Relaxed surfaces of PdMg2F6 (P42/mnm)

Miller indices refer to the conventional cell with roughly a = 4.7 Å, c = 9.5 Å. A slab's termination, or an adsorbate's site, needn't be the most stable one. Unless it was free, the lattice is the bulk crystal's, which may come from another functional.

A (100) slab (48 F, 16 Mg and 8 Pd atoms), relaxed in r2SCAN:
72
Lattice="4.7641 0 0 0 9.4496 0 0 0 32.9434" pbc="T T F"
F 2.834 3.167 7.015
F 2.834 6.283 7.015
F 3.202 0 7.231
Pd 2.044 4.725 7.97
Mg 2.521 1.58 8.121
Mg 2.521 7.869 8.121
F 1.472 0 8.895
F 1.339 3.074 8.982
F 1.339 6.376 8.982
F 3.824 1.717 9.54
F 3.824 7.733 9.54
F 3.923 4.725 9.737
Pd 0.053 0 10.5
Mg 0.02 3.19 10.515
Mg 0.02 6.26 10.515
F 1.06 1.71 11.413
F 0.975 4.725 11.376
F 1.06 7.739 11.413
F 3.316 0 12.037
F 3.437 3.013 11.964
F 3.437 6.437 11.964
Mg 2.424 1.583 12.889
Pd 2.447 4.725 12.906
Mg 2.424 7.867 12.889
F 1.528 0 13.712
F 1.433 3.021 13.847
F 1.433 6.428 13.847
F 3.813 1.69 14.325
F 3.813 7.759 14.325
F 3.937 4.725 14.445
Pd 0.049 0 15.278
Mg 0.051 3.14 15.28
Mg 0.051 6.31 15.28
F 0.939 4.725 16.124
F 1.043 1.695 16.236
F 1.043 7.754 16.236
F 3.426 3.029 16.708
F 3.426 6.42 16.708
F 3.321 0 16.82
Mg 2.433 1.585 17.664
Pd 2.431 4.725 17.666
Mg 2.433 7.864 17.664
F 1.554 0 18.498
F 1.431 3.035 18.618
F 1.431 6.415 18.618
F 3.815 1.704 19.096
F 3.815 7.746 19.096
F 3.91 4.725 19.232
Pd 0.065 0 20.037
Mg 0.042 3.142 20.055
Mg 0.042 6.307 20.055
F 0.935 4.725 20.906
F 1.056 1.712 20.979
F 1.056 7.738 20.979
F 3.443 3.014 21.531
F 3.443 6.435 21.531
F 3.358 0 21.568
Mg 2.402 1.535 22.428
Pd 2.435 4.725 22.443
Mg 2.402 7.915 22.428
F 1.54 0 23.206
F 1.44 3.008 23.402
F 1.44 6.441 23.402
F 3.719 1.651 23.963
F 3.854 4.725 24.049
F 3.719 7.798 23.963
Mg 0.139 3.145 24.822
Mg 0.139 6.305 24.822
Pd 4.426 0 24.973
F 0.821 4.725 25.711
F 0.454 1.558 25.927
F 0.454 7.892 25.927

A (110) slab (96 F, 32 Mg and 16 Pd atoms), relaxed in r2SCAN:
144
Lattice="9.4496 0 0 0 13.4749 0 0 0 27.1826" pbc="T T F"
F 1.656 6.734 7.2
F 7.794 6.734 7.2
F 1.656 13.471 7.2
F 7.794 13.471 7.2
F 4.725 6.734 7.27
F 4.725 13.472 7.27
F 3.008 2.065 8.438
F 6.442 2.065 8.438
F 3.007 4.665 8.436
F 6.443 4.665 8.436
Mg 3.16 6.733 8.373
Mg 6.289 6.733 8.373
F 3.008 8.802 8.438
F 6.442 8.802 8.438
F 3.007 11.402 8.436
F 6.443 11.402 8.436
Mg 3.16 13.471 8.373
Mg 6.289 13.471 8.373
F 0 2.179 8.51
Pd 4.725 3.366 8.522
F 0 4.55 8.507
Pd 0 6.733 8.486
F 0 8.917 8.51
Pd 4.725 10.103 8.522
F 0 11.287 8.507
Pd 0 13.471 8.486
Mg 1.559 3.365 8.711
Mg 7.89 3.365 8.711
Mg 1.559 10.102 8.711
Mg 7.89 10.102 8.711
F 4.725 6.734 9.72
F 4.725 13.472 9.72
F 1.767 6.733 9.881
F 7.683 6.733 9.881
F 1.767 13.47 9.881
F 7.683 13.47 9.881
F 1.693 3.367 10.62
F 7.757 3.367 10.62
F 1.693 10.104 10.62
F 7.757 10.104 10.62
F 4.725 3.367 10.663
F 4.725 10.104 10.663
Mg 1.596 6.736 11.835
Pd 4.725 6.735 11.849
Mg 7.854 6.736 11.835
Mg 1.596 13.473 11.835
Pd 4.725 13.473 11.849
Mg 7.854 13.473 11.835
F 0 1.222 11.889
F 3.039 1.388 11.903
F 6.41 1.388 11.903
F 3.039 5.346 11.906
F 6.411 5.346 11.906
F 0 5.513 11.89
F 0 7.959 11.889
F 3.039 8.126 11.903
F 6.41 8.126 11.903
F 3.039 12.083 11.906
F 6.411 12.083 11.906
F 0 12.25 11.89
Pd 0 3.367 12.01
Mg 3.155 3.367 11.968
Mg 6.295 3.367 11.968
Pd 0 10.104 12.01
Mg 3.155 10.104 11.968
Mg 6.295 10.104 11.968
F 4.725 3.367 13.158
F 4.725 10.104 13.158
F 1.71 3.367 13.344
F 7.74 3.367 13.344
F 1.71 10.104 13.344
F 7.74 10.104 13.344
F 1.71 0.002 13.838
F 7.74 0.002 13.838
F 1.71 6.739 13.838
F 7.74 6.739 13.838
F 4.725 0.002 14.025
F 4.725 6.739 14.025
Pd 0 0.002 15.172
Mg 3.155 0.002 15.215
Mg 6.295 0.002 15.215
Pd 0 6.739 15.172
Mg 3.155 6.74 15.215
Mg 6.295 6.74 15.215
F 3.039 1.981 15.279
F 6.41 1.981 15.279
F 0 2.147 15.294
Mg 1.596 3.37 15.347
Pd 4.725 3.371 15.334
Mg 7.854 3.37 15.347
F 0 4.594 15.292
F 3.039 4.761 15.277
F 6.411 4.761 15.277
F 3.039 8.718 15.279
F 6.41 8.718 15.279
F 0 8.884 15.294
Mg 1.596 10.108 15.347
Pd 4.725 10.108 15.334
Mg 7.854 10.108 15.347
F 0 11.331 15.292
F 3.039 11.498 15.277
F 6.411 11.498 15.277
F 4.725 0.002 16.52
F 4.725 6.74 16.52
F 1.693 0.003 16.562
F 7.757 0.003 16.562
F 1.693 6.74 16.562
F 7.757 6.74 16.562
F 1.767 3.373 17.302
F 7.683 3.373 17.302
F 1.767 10.11 17.302
F 7.683 10.11 17.302
F 4.725 3.373 17.463
F 4.725 10.11 17.463
Mg 1.559 0.004 18.472
Mg 7.89 0.004 18.472
Mg 1.559 6.741 18.472
Mg 7.89 6.741 18.472
Pd 4.725 0.004 18.661
F 0 1.189 18.675
F 3.007 1.304 18.745
F 6.442 1.304 18.745
Pd 0 3.373 18.697
F 3.007 5.441 18.746
F 6.443 5.441 18.746
F 0 5.556 18.673
Pd 4.725 6.741 18.661
F 0 7.927 18.675
F 3.007 8.042 18.745
F 6.442 8.042 18.745
Pd 0 10.11 18.697
F 3.007 12.179 18.746
F 6.443 12.179 18.746
F 0 12.294 18.673
Mg 3.16 3.373 18.81
Mg 6.289 3.373 18.81
Mg 3.16 10.11 18.81
Mg 6.289 10.11 18.81
F 4.725 3.373 19.913
F 4.725 10.11 19.913
F 1.655 3.372 19.983
F 7.794 3.372 19.983
F 1.655 10.11 19.983
F 7.794 10.11 19.983

A (103) slab (96 F, 32 Mg and 16 Pd atoms), relaxed in r2SCAN:
144
Lattice="9.5282 0 0 0 17.1337 0 0 0 23.9585" pbc="T T F"
F 1.392 1.048 7.287
F 6.156 1.048 7.287
F 1.445 6.77 7.326
F 6.209 6.77 7.326
F 0.99 9.615 7.287
F 5.754 9.615 7.287
F 0.937 15.337 7.326
F 5.701 15.337 7.326
F 1.048 3.875 7.401
F 5.812 3.875 7.401
F 1.334 12.442 7.401
F 6.098 12.442 7.401
Pd 0.01 8.013 7.958
Pd 4.774 8.013 7.958
Pd 2.372 16.58 7.958
Pd 7.136 16.58 7.958
Mg 0.157 2.341 8.108
Mg 4.921 2.341 8.108
Mg 2.253 5.195 8.122
Mg 7.017 5.195 8.122
Mg 2.225 10.907 8.108
Mg 6.99 10.907 8.108
Mg 0.129 13.762 8.122
Mg 4.894 13.762 8.122
F 3.393 3.557 8.626
F 8.157 3.557 8.626
F 3.753 12.124 8.626
F 8.517 12.124 8.626
F 3.813 0.685 8.736
F 8.577 0.685 8.736
F 3.333 9.252 8.736
F 8.098 9.252 8.736
F 3.84 6.351 8.782
F 8.604 6.351 8.782
F 3.306 14.918 8.782
F 8.071 14.918 8.782
F 0.778 2.104 9.921
F 5.542 2.104 9.921
F 1.442 5.148 9.871
F 6.206 5.148 9.871
F 1.604 10.67 9.921
F 6.368 10.67 9.921
F 0.94 13.714 9.871
F 5.704 13.714 9.871
F 1.071 7.82 10.222
F 5.835 7.82 10.222
F 1.311 16.387 10.222
F 6.075 16.387 10.222
Pd 2.399 3.351 10.64
Pd 7.163 3.351 10.64
Pd 4.747 11.918 10.64
Pd 9.511 11.918 10.64
Mg 4.684 0.476 10.688
Mg 9.448 0.476 10.688
Mg 0.041 6.278 10.695
Mg 4.805 6.278 10.695
Mg 2.462 9.043 10.688
Mg 7.226 9.043 10.688
Mg 2.341 14.845 10.695
Mg 7.105 14.845 10.695
F 3.927 4.638 11.412
F 8.691 4.638 11.412
F 3.39 7.431 11.398
F 8.154 7.431 11.398
F 3.219 13.205 11.412
F 7.983 13.205 11.412
F 3.757 15.998 11.398
F 8.521 15.998 11.398
F 3.205 1.526 11.45
F 7.969 1.526 11.45
F 3.941 10.093 11.45
F 8.705 10.093 11.45
F 0.823 0.591 12.509
F 5.587 0.591 12.509
F 0.837 6.046 12.547
F 5.601 6.046 12.547
F 1.559 9.158 12.509
F 6.323 9.158 12.509
F 1.545 14.613 12.547
F 6.309 14.613 12.547
F 1.374 3.253 12.561
F 6.138 3.253 12.561
F 1.008 11.82 12.561
F 5.772 11.82 12.561
Mg 2.302 1.641 13.271
Mg 7.066 1.641 13.271
Mg 4.723 4.406 13.264
Mg 9.487 4.406 13.264
Pd 2.365 7.333 13.319
Pd 7.129 7.333 13.319
Mg 0.08 10.208 13.271
Mg 4.844 10.208 13.271
Mg 2.423 12.973 13.264
Mg 7.188 12.973 13.264
Pd 0.017 15.9 13.319
Pd 4.781 15.9 13.319
F 3.693 2.864 13.737
F 8.457 2.864 13.737
F 3.453 11.431 13.737
F 8.217 11.431 13.737
F 3.16 0.014 14.038
F 7.924 0.014 14.038
F 3.986 8.581 14.038
F 8.75 8.581 14.038
F 3.322 5.537 14.088
F 8.086 5.537 14.088
F 3.825 14.104 14.088
F 8.589 14.104 14.088
F 1.431 1.432 15.222
F 6.195 1.432 15.222
F 0.924 4.333 15.177
F 5.689 4.333 15.177
F 0.951 9.999 15.222
F 5.715 9.999 15.222
F 1.458 12.9 15.177
F 6.222 12.9 15.177
F 1.371 7.127 15.333
F 6.135 7.127 15.333
F 1.011 15.694 15.333
F 5.775 15.694 15.333
Mg 2.511 5.489 15.837
Mg 7.276 5.489 15.837
Mg 4.635 14.056 15.837
Mg 9.399 14.056 15.837
Mg 4.607 8.344 15.851
Mg 9.372 8.344 15.851
Mg 2.539 16.911 15.851
Mg 7.303 16.911 15.851
Pd 4.754 2.671 16.001
Pd 9.518 2.671 16.001
Pd 2.392 11.238 16.001
Pd 7.156 11.238 16.001
F 3.319 3.914 16.633
F 8.083 3.914 16.633
F 3.716 6.809 16.557
F 8.48 6.809 16.557
F 3.827 12.481 16.633
F 8.591 12.481 16.633
F 3.43 15.376 16.557
F 8.195 15.376 16.557
F 3.774 1.069 16.672
F 8.538 1.069 16.672
F 3.372 9.636 16.672
F 8.136 9.636 16.672

A (210) slab (72 F, 24 Mg and 12 Pd atoms, net moment 0.3 μB), relaxed in r2SCAN with the first 48 atoms held:
108
Lattice="9.4496 0 0 0 10.6529 0 0 0 27.7814" pbc="T T F"
F 1.697 10.217 11.421
F 7.753 10.217 11.421
F 4.725 10.266 11.569
Mg 1.582 3.196 11.663
Pd 4.725 3.196 11.663
Mg 7.867 3.196 11.663
F 4.725 6.778 11.758
F 1.697 6.828 11.906
F 7.753 6.828 11.906
F 0 2.036 12.05
F 3.028 1.888 12.099
F 6.422 1.888 12.099
Pd 0 0 12.729
Mg 3.142 0 12.729
Mg 6.307 0 12.729
F 0 8.617 13.407
F 3.028 8.764 13.358
F 6.422 8.764 13.358
F 1.697 3.825 13.552
F 7.753 3.825 13.552
F 4.725 3.875 13.7
Mg 1.582 7.457 13.794
Pd 4.725 7.457 13.794
Mg 7.867 7.457 13.794
F 4.725 0.387 13.888
F 1.697 0.436 14.036
F 7.753 0.436 14.036
F 3.028 6.15 14.23
F 6.422 6.15 14.23
F 0 6.297 14.18
Pd 0 4.261 14.859
Mg 3.142 4.261 14.859
Mg 6.307 4.261 14.859
F 0 2.225 15.538
F 3.028 2.373 15.489
F 6.422 2.373 15.489
F 1.697 8.086 15.682
F 7.753 8.086 15.682
F 4.725 8.136 15.83
Mg 1.582 1.065 15.924
Pd 4.725 1.065 15.924
Mg 7.867 1.065 15.924
F 4.725 4.648 16.019
F 1.697 4.697 16.167
F 7.753 4.697 16.167
F 0 10.559 16.311
F 3.028 10.411 16.36
F 6.422 10.411 16.36
F 4.725 1.856 7.304
F 1.552 2.311 7.306
F 7.898 2.311 7.306
Mg 3.146 1.992 8.402
Mg 6.304 1.992 8.402
Pd 0 2.488 8.529
F 2.951 0.1 8.892
F 6.498 0.1 8.892
F 0 10.532 8.916
F 1.633 5.921 9.382
F 7.816 5.921 9.382
F 4.725 5.997 9.421
Pd 4.725 9.526 9.458
F 4.725 2.426 9.636
Mg 1.524 9.578 9.621
Mg 7.926 9.578 9.621
F 1.647 2.54 9.765
F 7.802 2.54 9.765
F 2.988 8.287 9.812
F 6.462 8.287 9.812
F 0 8.385 9.949
Mg 3.159 6.338 10.497
Mg 6.29 6.338 10.497
Pd 0 6.336 10.613
F 3.031 4.463 11.228
F 6.419 4.463 11.228
F 0 4.308 11.31
Pd 0 8.536 16.977
Mg 3.176 8.545 17.013
Mg 6.273 8.545 17.013
F 2.972 6.646 17.74
F 6.478 6.646 17.74
F 1.745 1.729 17.801
F 7.704 1.729 17.801
F 0 6.523 17.761
F 4.725 1.834 17.925
Mg 1.56 5.299 17.964
Mg 7.89 5.299 17.964
Pd 4.725 5.384 18.096
F 4.725 8.828 18.147
F 1.703 8.944 18.3
F 7.746 8.944 18.3
F 0 4.261 18.511
F 3.008 4.177 18.602
F 6.442 4.177 18.602
Pd 0 2.143 19.118
Mg 3.172 2.224 19.22
Mg 6.278 2.224 19.22
F 0 0.106 19.839
F 3.103 0.272 19.83
F 6.347 0.272 19.83
Mg 1.567 9.544 20.137
Mg 7.883 9.544 20.137
F 1.642 2.544 20.337
F 7.808 2.544 20.337
F 4.725 2.606 20.27
Pd 4.725 9.855 20.439
F 0 8.518 20.671
F 3.163 8.742 20.974
F 6.286 8.742 20.974
